Relaxed structures from a DFT study of these cases:
- AsH3 adsorbed on amorphous Si2N2O with 1.7 NH2, 3.4 OH and 3.4 NH per nm²
- the reaction AsH3 → AsH2* + H* (with the H going to the surface's N or O, opening one of the surface's Si-N bonds) on amorphous Si2N2O with 1.7 NH2, 3.4 OH and 3.4 NH per nm²
- the reaction N-H* + AsH3 → N-AsH2* + H2 on amorphous Si2N2O with 1.7 NH2, 3.4 OH and 3.4 NH per nm²
- the reaction O-H* + AsH3 → O-AsH2* + H2 on amorphous Si2N2O with 1.7 NH2, 3.4 OH and 3.4 NH per nm²

They can include metastable forms and reference structures, such as a clean host or a free molecule. Learned potentials proposed many of the starting structures, and made any amorphous part.

A slab (AsH27N38O18Si35), relaxed in r2SCAN+rVV10 with the first 43 atoms held:
119
Lattice="10.922 0 0 0.0679 10.7905 0 0 0 27.5" pbc="T T F"
H 0.708 9.594 6
H 10.115 7.177 6.79
N 0.896 10.101 6.853
H 7.608 5.787 6.981
H 4.85 7.588 7.139
H 3.106 3.447 7.18
H 0.412 4.178 7.15
H 6.426 8.573 7.28
H 3.903 5.499 7.486
H 7.761 3.693 7.649
O 9.733 1.228 7.785
H 4.053 0.94 7.923
N 7.094 8.241 7.956
Si 10.594 10.637 7.956
N 2.712 3.195 8.079
Si 4.576 6.609 8.206
Si 7.427 6.565 8.23
Si 10.137 7.73 8.165
N 9.49 9.339 8.226
N 7.232 0.273 8.261
Si 1.631 9.395 8.302
H 3.095 9.39 8.338
N 7.762 3.068 8.437
Si 1.142 3.917 8.402
H 6.286 0.528 8.525
Si 8.35 1.5 8.583
N 0.922 7.84 8.628
Si 3.59 1.934 8.909
Si 7.85 9.495 8.861
N 6.018 6.035 9.082
N 8.939 6.819 9.06
N 0.775 10.541 9.269
N 3.588 7.161 9.469
O 0.424 2.97 9.571
N 1.164 5.246 9.554
Si 1.85 6.815 9.665
O 4.874 2.335 9.835
O 2.588 1.441 10.069
Si 8.107 3.356 10.133
N 8.503 1.684 10.305
N 9.365 4.446 10.44
Si 9.002 6.091 10.548
Si 0.161 4.258 10.594
Si 1.455 0.445 10.607
N 7.706 9.66 10.618
Si 6.159 5.455 10.73
N 6.671 3.815 10.976
Si 3.829 7.14 11.185
Si 7.804 0.534 11.266
Si 5.544 2.548 11.293
O 10.332 6.626 11.29
N 2.097 7.247 11.347
O 2.438 10.022 11.251
N 7.52 6.302 11.39
O 4.773 5.836 11.488
N 0.428 1.049 11.874
N 6.283 1.093 11.921
O 4.415 8.328 12.122
Si 1.815 8.773 12.066
N 0.148 9.108 12.157
O 4.454 3.201 12.293
N 0.452 4.028 12.312
Si 7.985 9.202 12.321
Si 10.427 7.624 12.581
N 8.824 10.726 12.576
Si 10.506 10.631 12.713
Si 0.724 2.41 12.915
Si 8.004 6.402 13.037
N 8.827 7.904 12.988
Si 5.881 0.152 13.348
N 6.632 9.327 13.379
N 2.279 2.152 13.589
Si 3.581 3.285 13.638
Si 4.011 8.965 13.622
N 4.284 10.681 13.6
Si 10.74 5.045 13.722
N 0.37 6.718 13.719
N 2.341 8.663 13.703
N 8.978 5.147 13.762
O 10.448 2.308 14.075
O 3.17 4.775 14.094
N 6.86 6.443 14.286
O 10.861 10.666 14.352
Si 3.283 1.029 14.505
O 6.53 0.99 14.612
Si 6.464 8.099 14.69
O 6.772 3.665 14.778
Si 1.398 7.662 14.761
N 4.336 2.387 14.91
N 4.798 8.248 14.945
Si 7.666 5.023 14.971
H 8.057 0.81 15.077
N 0.641 4.529 15.139
Si 10.278 1.169 15.247
Si 5.98 2.354 15.354
H 4.266 7.52 15.418
H 0.122 9.323 15.407
Si 2.264 5.002 15.465
H 0.345 3.692 15.61
O 8.762 0.949 15.748
N 2.359 6.67 15.77
O 0.58 8.578 15.835
H 2.137 10.244 15.793
N 2.573 0.328 15.885
O 7.433 8.456 15.955
H 7.55 9.383 16.183
H 3.28 3.356 16.517
N 8.063 5.152 16.599
H 3.183 0.284 16.691
O 2.87 4.203 16.741
H 2.265 6.92 16.748
N 6.169 2.101 17.023
H 8.574 5.945 16.952
H 8.102 4.349 17.204
As 0.424 1.662 17.302
H 7.051 1.726 17.343
H 0.285 0.195 17.662
H 5.79 2.764 17.682
H 9.96 1.963 17.892

A slab (H24N38O18Si35), relaxed in r2SCAN+rVV10 with the first 43 atoms held:
115
Lattice="10.922 0 0 0.0679 10.7905 0 0 0 27.5" pbc="T T F"
H 0.708 9.594 6
H 10.115 7.177 6.79
N 0.896 10.101 6.853
H 7.608 5.787 6.981
H 4.85 7.588 7.139
H 3.106 3.447 7.18
H 0.412 4.178 7.15
H 6.426 8.573 7.28
H 3.903 5.499 7.486
H 7.761 3.693 7.649
O 9.733 1.228 7.785
H 4.053 0.94 7.923
N 7.094 8.241 7.956
Si 10.594 10.637 7.956
N 2.712 3.195 8.079
Si 4.576 6.609 8.206
Si 7.427 6.565 8.23
Si 10.137 7.73 8.165
N 9.49 9.339 8.226
N 7.232 0.273 8.261
Si 1.631 9.395 8.302
H 3.095 9.39 8.338
N 7.762 3.068 8.436
Si 1.142 3.917 8.402
H 6.286 0.528 8.525
Si 8.35 1.5 8.583
N 0.922 7.84 8.628
Si 3.59 1.934 8.909
Si 7.85 9.495 8.861
N 6.018 6.035 9.082
N 8.939 6.819 9.06
N 0.775 10.541 9.269
N 3.588 7.161 9.469
O 0.424 2.97 9.571
N 1.164 5.246 9.554
Si 1.85 6.815 9.665
O 4.874 2.335 9.835
O 2.588 1.441 10.069
Si 8.107 3.356 10.133
N 8.503 1.684 10.304
N 9.365 4.446 10.44
Si 9.002 6.091 10.548
Si 0.161 4.258 10.594
Si 1.458 0.439 10.609
N 7.653 9.66 10.61
Si 6.164 5.467 10.729
N 6.687 3.829 10.953
Si 3.831 7.171 11.188
Si 7.767 0.538 11.257
Si 5.567 2.568 11.288
O 10.336 6.609 11.291
N 2.1 7.254 11.347
O 2.449 10.032 11.268
N 7.524 6.309 11.392
O 4.795 5.888 11.497
N 0.434 1.04 11.889
N 6.268 1.113 11.973
O 4.386 8.366 12.143
Si 1.805 8.779 12.067
N 0.134 9.108 12.077
O 4.591 3.363 12.291
N 0.419 4.021 12.322
Si 7.959 9.207 12.315
N 8.797 10.726 12.537
Si 10.424 7.639 12.555
Si 10.465 10.613 12.684
Si 0.832 2.422 12.867
Si 8.008 6.411 13.036
N 8.824 7.916 12.974
N 2.45 2.235 13.332
Si 5.913 0.172 13.442
N 6.624 9.329 13.4
Si 3.686 3.373 13.601
Si 10.742 5.073 13.719
N 0.362 6.742 13.707
N 2.306 8.675 13.719
Si 3.98 8.972 13.658
N 4.301 10.68 13.741
N 8.981 5.154 13.765
O 3.198 4.822 14.11
O 10.9 2.148 14.26
N 6.869 6.455 14.293
O 10.713 10.472 14.315
Si 3.245 1.126 14.407
O 6.591 0.962 14.722
Si 6.442 8.097 14.692
O 6.81 3.685 14.802
Si 1.375 7.669 14.781
N 4.383 2.411 14.869
Si 7.683 5.053 14.984
N 4.774 8.217 14.954
N 0.627 4.563 15.144
Si 0.334 0.881 15.227
Si 6.036 2.363 15.359
H 4.248 7.472 15.408
N 2.018 0.666 15.511
Si 2.258 5.01 15.465
H 10.782 9.083 15.531
H 0.338 3.695 15.565
N 2.358 6.679 15.783
O 0.517 8.484 15.909
O 7.392 8.474 15.976
H 7.43 9.412 16.182
H 2.279 10.708 16.168
H 3.373 3.39 16.457
N 8.046 5.233 16.624
O 10.514 0.998 16.662
H 9.554 1.051 16.653
O 2.826 4.147 16.718
H 2.207 6.911 16.759
H 8.475 6.099 16.921
N 6.367 2.299 17.033
H 8.401 4.449 17.15
H 6.012 1.527 17.578
H 6.276 3.159 17.556

A slab (AsH25N38O18Si35), relaxed in r2SCAN+rVV10 with the first 43 atoms held:
117
Lattice="10.922 0 0 0.0679 10.7905 0 0 0 27.5" pbc="T T F"
H 0.708 9.594 6
H 10.115 7.177 6.79
N 0.896 10.101 6.853
H 7.608 5.787 6.981
H 4.85 7.588 7.139
H 3.106 3.447 7.18
H 0.412 4.178 7.15
H 6.426 8.573 7.28
H 3.903 5.499 7.486
H 7.761 3.693 7.649
O 9.733 1.228 7.785
H 4.053 0.94 7.923
N 7.094 8.241 7.956
Si 10.594 10.637 7.956
N 2.712 3.195 8.079
Si 4.576 6.609 8.206
Si 7.427 6.565 8.23
Si 10.137 7.73 8.165
N 9.49 9.339 8.226
N 7.232 0.273 8.261
Si 1.631 9.395 8.302
H 3.095 9.39 8.338
N 7.762 3.068 8.436
Si 1.142 3.917 8.402
H 6.286 0.528 8.525
Si 8.35 1.5 8.583
N 0.922 7.84 8.628
Si 3.59 1.934 8.909
Si 7.85 9.495 8.861
N 6.018 6.035 9.082
N 8.939 6.819 9.06
N 0.775 10.541 9.269
N 3.588 7.161 9.469
O 0.424 2.97 9.571
N 1.164 5.246 9.554
Si 1.85 6.815 9.665
O 4.874 2.335 9.835
O 2.588 1.441 10.069
Si 8.107 3.356 10.133
N 8.503 1.684 10.304
N 9.365 4.446 10.44
Si 9.002 6.091 10.548
Si 0.161 4.258 10.594
Si 1.458 0.44 10.608
N 7.653 9.658 10.61
Si 6.164 5.467 10.73
N 6.687 3.829 10.954
Si 3.832 7.173 11.189
Si 7.767 0.536 11.253
Si 5.568 2.567 11.287
O 10.336 6.606 11.292
N 2.101 7.254 11.347
O 2.45 10.033 11.269
N 7.524 6.309 11.392
O 4.796 5.889 11.498
N 0.433 1.04 11.887
N 6.265 1.108 11.963
O 4.386 8.367 12.147
Si 1.804 8.779 12.066
N 0.134 9.107 12.067
O 4.594 3.361 12.293
N 0.414 4.02 12.324
Si 7.957 9.208 12.32
N 8.796 10.728 12.536
Si 10.424 7.64 12.552
Si 10.465 10.611 12.678
Si 0.828 2.421 12.869
Si 8.006 6.415 13.036
N 8.826 7.917 12.974
N 2.449 2.236 13.331
Si 5.917 0.173 13.436
N 6.625 9.33 13.408
Si 3.681 3.377 13.598
Si 10.737 5.075 13.721
N 0.361 6.743 13.707
N 2.304 8.68 13.719
Si 3.978 8.978 13.66
N 4.304 10.686 13.744
N 8.976 5.158 13.772
O 3.192 4.826 14.104
O 10.902 2.141 14.266
N 6.869 6.469 14.293
O 10.722 10.462 14.305
Si 3.245 1.131 14.409
O 6.604 0.991 14.69
Si 6.437 8.104 14.711
O 6.798 3.707 14.826
Si 1.372 7.672 14.78
N 4.377 2.422 14.874
Si 7.679 5.073 14.996
N 4.767 8.229 14.963
N 0.623 4.564 15.145
Si 0.336 0.867 15.224
Si 6.032 2.369 15.347
H 4.241 7.484 15.417
N 2.021 0.669 15.515
Si 2.255 5.012 15.462
H 10.763 9.066 15.544
H 0.335 3.694 15.562
N 2.356 6.68 15.782
O 0.515 8.481 15.914
O 7.357 8.452 16.019
H 2.285 10.713 16.174
H 3.359 3.381 16.439
H 7.126 9.27 16.479
H 9.547 0.873 16.631
N 8.038 5.265 16.634
O 10.504 0.956 16.656
O 2.828 4.147 16.712
H 2.198 6.91 16.758
H 8.458 6.136 16.928
N 6.324 2.22 17.027
H 8.376 4.485 17.176
H 6.114 3.026 17.603
As 6.135 0.589 17.891
H 4.708 0.721 18.427
H 6.719 1.035 19.221

A slab (H24N38O18Si35), relaxed in r2SCAN+rVV10 with the first 43 atoms held:
115
Lattice="10.922 0 0 0.0679 10.7905 0 0 0 27.5" pbc="T T F"
H 0.708 9.594 6
H 10.115 7.177 6.79
N 0.896 10.101 6.853
H 7.608 5.787 6.981
H 4.85 7.588 7.139
H 3.106 3.447 7.18
H 0.412 4.178 7.15
H 6.426 8.573 7.28
H 3.903 5.499 7.486
H 7.761 3.693 7.649
O 9.733 1.228 7.785
H 4.053 0.94 7.923
N 7.094 8.241 7.956
Si 10.594 10.637 7.956
N 2.712 3.195 8.079
Si 4.576 6.609 8.206
Si 7.427 6.565 8.23
Si 10.137 7.73 8.165
N 9.49 9.339 8.226
N 7.232 0.273 8.261
Si 1.631 9.395 8.302
H 3.095 9.39 8.338
N 7.762 3.068 8.436
Si 1.142 3.917 8.402
H 6.286 0.528 8.525
Si 8.35 1.5 8.583
N 0.922 7.84 8.628
Si 3.59 1.934 8.909
Si 7.85 9.495 8.861
N 6.018 6.035 9.082
N 8.939 6.819 9.06
N 0.775 10.541 9.269
N 3.588 7.161 9.469
O 0.424 2.97 9.571
N 1.164 5.246 9.554
Si 1.85 6.815 9.665
O 4.874 2.335 9.835
O 2.588 1.441 10.069
Si 8.107 3.356 10.133
N 8.503 1.684 10.304
N 9.365 4.446 10.44
Si 9.002 6.091 10.548
Si 0.161 4.258 10.594
Si 1.458 0.439 10.609
N 7.653 9.66 10.61
Si 6.164 5.467 10.729
N 6.687 3.829 10.953
Si 3.831 7.171 11.188
Si 7.767 0.538 11.257
Si 5.567 2.568 11.288
O 10.335 6.609 11.292
N 2.1 7.254 11.347
O 2.449 10.032 11.269
N 7.524 6.309 11.392
O 4.795 5.887 11.497
N 0.434 1.04 11.889
N 6.268 1.113 11.973
O 4.386 8.366 12.143
Si 1.804 8.778 12.067
N 0.134 9.108 12.077
O 4.592 3.363 12.291
N 0.419 4.021 12.322
Si 7.958 9.207 12.315
N 8.796 10.726 12.537
Si 10.424 7.639 12.556
Si 10.465 10.613 12.684
Si 0.832 2.422 12.867
Si 8.008 6.411 13.035
N 8.824 7.916 12.974
N 2.45 2.236 13.332
Si 5.913 0.172 13.442
N 6.623 9.329 13.401
Si 3.686 3.374 13.601
Si 10.742 5.073 13.719
N 0.362 6.742 13.708
N 2.306 8.675 13.719
Si 3.979 8.973 13.658
N 4.301 10.681 13.74
N 8.981 5.155 13.765
O 3.199 4.823 14.11
O 10.9 2.148 14.26
N 6.867 6.455 14.291
O 10.712 10.472 14.315
Si 3.245 1.127 14.407
O 6.589 0.962 14.723
Si 6.441 8.097 14.692
O 6.815 3.683 14.8
Si 1.375 7.67 14.781
N 4.383 2.412 14.87
Si 7.682 5.054 14.983
N 4.774 8.218 14.955
N 0.626 4.563 15.145
Si 0.334 0.881 15.227
Si 6.037 2.364 15.359
H 4.247 7.475 15.411
N 2.018 0.666 15.51
Si 2.258 5.01 15.465
H 10.784 9.085 15.529
H 0.341 3.692 15.561
N 2.358 6.679 15.783
O 0.517 8.485 15.908
O 7.393 8.468 15.976
H 7.422 9.404 16.193
H 2.278 10.707 16.167
H 3.379 3.393 16.454
N 8.041 5.241 16.624
H 9.554 1.045 16.653
O 10.514 0.998 16.662
O 2.827 4.146 16.716
H 2.205 6.91 16.759
H 8.449 6.119 16.915
N 6.367 2.306 17.033
H 8.429 4.468 17.145
H 6.299 3.173 17.547
H 5.995 1.549 17.587

A slab (AsH25N38O18Si35), relaxed in r2SCAN+rVV10 with the first 43 atoms held:
117
Lattice="10.922 0 0 0.0679 10.7905 0 0 0 27.5" pbc="T T F"
H 0.708 9.594 6
H 10.115 7.177 6.79
N 0.896 10.101 6.853
H 7.608 5.787 6.981
H 4.85 7.588 7.139
H 3.106 3.447 7.18
H 0.412 4.178 7.15
H 6.426 8.573 7.28
H 3.903 5.499 7.486
H 7.761 3.693 7.649
O 9.733 1.228 7.785
H 4.053 0.94 7.923
N 7.094 8.241 7.956
Si 10.594 10.637 7.956
N 2.712 3.195 8.079
Si 4.576 6.609 8.206
Si 7.427 6.565 8.23
Si 10.137 7.73 8.165
N 9.49 9.339 8.226
N 7.232 0.273 8.261
Si 1.631 9.395 8.302
H 3.095 9.39 8.338
N 7.762 3.068 8.436
Si 1.142 3.917 8.402
H 6.286 0.528 8.525
Si 8.35 1.5 8.583
N 0.922 7.84 8.628
Si 3.59 1.934 8.909
Si 7.85 9.495 8.861
N 6.018 6.035 9.082
N 8.939 6.819 9.06
N 0.775 10.541 9.269
N 3.588 7.161 9.469
O 0.424 2.97 9.571
N 1.164 5.246 9.554
Si 1.85 6.815 9.665
O 4.874 2.335 9.835
O 2.588 1.441 10.069
Si 8.107 3.356 10.133
N 8.503 1.684 10.304
N 9.365 4.446 10.44
Si 9.002 6.091 10.548
Si 0.161 4.258 10.594
Si 1.458 0.44 10.608
N 7.654 9.657 10.611
Si 6.163 5.467 10.73
N 6.687 3.829 10.954
Si 3.833 7.175 11.188
Si 7.766 0.536 11.254
Si 5.567 2.565 11.289
O 10.338 6.605 11.289
N 2.102 7.255 11.347
O 2.451 10.036 11.269
N 7.523 6.31 11.392
O 4.796 5.891 11.5
N 0.431 1.041 11.884
N 6.265 1.106 11.966
O 4.388 8.374 12.141
Si 1.805 8.781 12.064
N 0.134 9.107 12.064
O 4.596 3.358 12.299
N 0.419 4.018 12.323
Si 7.961 9.21 12.32
Si 10.427 7.64 12.549
N 8.798 10.729 12.535
Si 10.466 10.612 12.676
Si 0.83 2.417 12.868
Si 8.005 6.419 13.036
N 8.829 7.918 12.972
N 2.449 2.227 13.329
N 6.636 9.335 13.418
Si 5.925 0.182 13.452
Si 3.678 3.371 13.601
Si 10.743 5.072 13.713
N 0.364 6.742 13.703
N 2.304 8.682 13.717
Si 3.979 8.978 13.657
N 8.981 5.157 13.759
N 4.312 10.684 13.759
O 3.182 4.82 14.102
O 10.9 2.142 14.263
N 6.882 6.469 14.304
O 10.727 10.461 14.302
Si 3.242 1.127 14.416
O 6.605 1.019 14.692
Si 6.435 8.111 14.706
Si 1.373 7.672 14.777
N 4.362 2.421 14.886
O 6.739 3.747 14.857
N 4.762 8.202 14.948
Si 7.702 5.057 14.987
N 0.615 4.568 15.148
Si 0.33 0.869 15.226
Si 6.015 2.378 15.37
H 4.232 7.441 15.37
N 2.014 0.67 15.519
Si 2.25 5.011 15.461
H 10.769 9.073 15.538
H 0.321 3.7 15.566
N 2.357 6.679 15.777
O 0.506 8.472 15.909
O 7.32 8.571 16.006
H 2.278 10.726 16.19
H 3.344 3.375 16.437
H 9.538 0.9 16.637
N 8.195 5.169 16.601
O 10.498 0.96 16.655
O 2.828 4.15 16.713
H 8.999 5.734 16.834
H 2.226 6.92 16.753
N 6.339 2.244 17.044
H 8.151 4.337 17.171
H 6.201 1.34 17.472
H 5.862 7.208 17.562
H 6.004 2.968 17.664
As 6.887 8.333 17.731
H 5.742 9.359 17.775

A slab (AsH25N38O18Si35), relaxed in r2SCAN+rVV10 with the first 43 atoms held:
117
Lattice="10.922 0 0 0.0679 10.7905 0 0 0 27.5" pbc="T T F"
H 0.708 9.594 6
H 10.115 7.177 6.79
N 0.896 10.101 6.853
H 7.608 5.787 6.981
H 4.85 7.588 7.139
H 3.106 3.447 7.18
H 0.412 4.178 7.15
H 6.426 8.573 7.28
H 3.903 5.499 7.486
H 7.761 3.693 7.649
O 9.733 1.228 7.785
H 4.053 0.94 7.923
N 7.094 8.241 7.956
Si 10.594 10.637 7.956
N 2.712 3.195 8.079
Si 4.576 6.609 8.206
Si 7.427 6.565 8.23
Si 10.137 7.73 8.165
N 9.49 9.339 8.226
N 7.232 0.273 8.261
Si 1.631 9.395 8.302
H 3.095 9.39 8.338
N 7.762 3.068 8.436
Si 1.142 3.917 8.402
H 6.286 0.528 8.525
Si 8.35 1.5 8.583
N 0.922 7.84 8.628
Si 3.59 1.934 8.909
Si 7.85 9.495 8.861
N 6.018 6.035 9.082
N 8.939 6.819 9.06
N 0.775 10.541 9.269
N 3.588 7.161 9.469
O 0.424 2.97 9.571
N 1.164 5.246 9.554
Si 1.85 6.815 9.665
O 4.874 2.335 9.835
O 2.588 1.441 10.069
Si 8.107 3.356 10.133
N 8.503 1.684 10.304
N 9.365 4.446 10.44
Si 9.002 6.091 10.548
Si 0.161 4.258 10.594
Si 1.457 0.44 10.609
N 7.65 9.66 10.613
Si 6.163 5.466 10.728
N 6.687 3.829 10.953
Si 3.833 7.173 11.189
Si 7.765 0.539 11.257
Si 5.566 2.569 11.288
O 10.335 6.61 11.291
N 2.102 7.256 11.347
O 2.449 10.034 11.273
N 7.523 6.311 11.386
O 4.796 5.888 11.496
N 0.428 1.039 11.886
N 6.266 1.113 11.972
Si 1.804 8.779 12.07
N 0.133 9.108 12.077
O 4.391 8.362 12.153
O 4.588 3.368 12.285
N 0.414 4.021 12.322
Si 7.957 9.211 12.322
N 8.795 10.729 12.539
Si 10.422 7.639 12.555
Si 10.463 10.613 12.683
Si 0.824 2.42 12.866
Si 8.005 6.413 13.027
N 8.822 7.917 12.976
N 2.445 2.234 13.316
Si 5.912 0.18 13.448
N 6.631 9.336 13.423
Si 3.673 3.378 13.589
Si 10.739 5.073 13.716
N 0.363 6.74 13.704
N 2.307 8.674 13.722
Si 3.98 8.976 13.665
N 4.3 10.683 13.741
N 8.979 5.159 13.759
O 3.181 4.825 14.1
O 10.898 2.145 14.263
N 6.853 6.449 14.271
O 10.714 10.468 14.313
Si 3.239 1.132 14.398
O 6.575 0.991 14.718
Si 6.441 8.089 14.7
O 6.81 3.689 14.781
Si 1.372 7.667 14.781
N 4.367 2.421 14.86
Si 7.677 5.056 14.97
N 4.777 8.23 14.972
N 0.616 4.564 15.146
Si 0.329 0.878 15.233
Si 6.016 2.388 15.356
H 4.249 7.486 15.425
N 2.017 0.678 15.506
Si 2.25 5.009 15.462
H 10.808 9.112 15.494
H 0.329 3.692 15.559
N 2.352 6.677 15.785
O 0.501 8.482 15.899
O 7.39 8.378 15.999
H 2.284 10.74 16.183
H 3.38 3.395 16.441
N 8.036 5.232 16.615
H 9.585 0.691 16.696
O 10.513 0.963 16.666
O 2.823 4.142 16.71
H 2.199 6.906 16.761
H 8.444 6.113 16.899
N 6.297 2.385 17.04
As 7.59 9.83 17.033
H 8.472 4.462 17.103
H 6.114 10.207 17.153
H 6.335 3.293 17.485
H 5.797 1.736 17.629
H 7.532 9.048 18.346
